Relaxed crystal structures

Ti5O8 (P1), relaxed in r2SCAN+U:
{"group": "P1", "cell": {"a": 5.124, "b": 5.223, "c": 6.472, "alpha": 106.27, "beta": 104.66, "gamma": 109.13}, "sites": [["Ti", "1a", 0, 0, 0], ["Ti", "1a", 0.1056, 0.607, 0.2091], ["Ti", "1a", 0.255, 0.2648, 0.5252], ["Ti", "1a", 0.3886, 0.8986, 0.7847], ["Ti", "1a", 0.7291, 0.7429, 0.4721], ["O", "1a", 0.0226, 0.5473, 0.4963], ["O", "1a", 0.1171, 0.0989, 0.7365], ["O", "1a", 0.2237, 0.7497, 0.9863], ["O", "1a", 0.3378, 0.3615, 0.2586], ["O", "1a", 0.4718, 0.9627, 0.4992], ["O", "1a", 0.6205, 0.66, 0.7431], ["O", "1a", 0.7448, 0.2243, 0.993], ["O", "1a", 0.9024, 0.8817, 0.2516]]}

LaTiO3 (R-3c), relaxed in r2SCAN+U:
{"group": "R-3c", "cell": {"a": 5.744, "c": 13.131}, "sites": [["La", "6a", 0, 0, 0.25], ["Ti", "6b", 0, 0, 0], ["O", "18e", 0.4198, 0, 0.25]]}

Ti3O5 (Cmc21), relaxed in r2SCAN+U:
{"group": "Cmc2_1", "cell": {"a": 3.784, "b": 9.983, "c": 10.02}, "sites": [["Ti", "4a", 0, 0.131, 0], ["Ti", "4a", 0, 0.1354, 0.376], ["Ti", "4a", 0, 0.1947, 0.6882], ["O", "4a", 0, 0.0427, 0.5575], ["O", "4a", 0, 0.0556, 0.8215], ["O", "4a", 0, 0.2269, 0.1786], ["O", "4a", 0, 0.3122, 0.8703], ["O", "4a", 0, 0.317, 0.5058]]}
